Relaxed crystal structures

Ca2La3Pb3 (P63/mcm), relaxed in r2SCAN:
{"group": "P6_3/mcm", "cell": {"a": 9.53, "c": 6.988}, "sites": [["Ca", "4d", "1/3", "2/3", 0], ["La", "6g", 0.2638, 0, 0.25], ["Pb", "6g", 0.6165, 0, 0.25]]}

Yb5Pb3 (P63/mcm), relaxed in r2SCAN:
{"group": "P6_3/mcm", "cell": {"a": 9.199, "c": 6.812}, "sites": [["Yb", "4d", "1/3", "2/3", 0], ["Yb", "6g", 0.2742, 0, 0.25], ["Pb", "6g", 0.6223, 0, 0.25]]}

La3Y2Pb3 (P63/mcm), relaxed in r2SCAN:
{"group": "P6_3/mcm", "cell": {"a": 9.456, "c": 6.834}, "sites": [["Y", "4d", "1/3", "2/3", 0], ["La", "6g", 0.2567, 0, 0.25], ["Pb", "6g", 0.6089, 0, 0.25]]}

La3Eu2Pb3 (P63/mcm), relaxed in r2SCAN:
{"group": "P6_3/mcm", "cell": {"a": 9.63, "c": 7.071}, "sites": [["Eu", "4d", "1/3", "2/3", 0], ["La", "6g", 0.2635, 0, 0.25], ["Pb", "6g", 0.617, 0, 0.25]]}
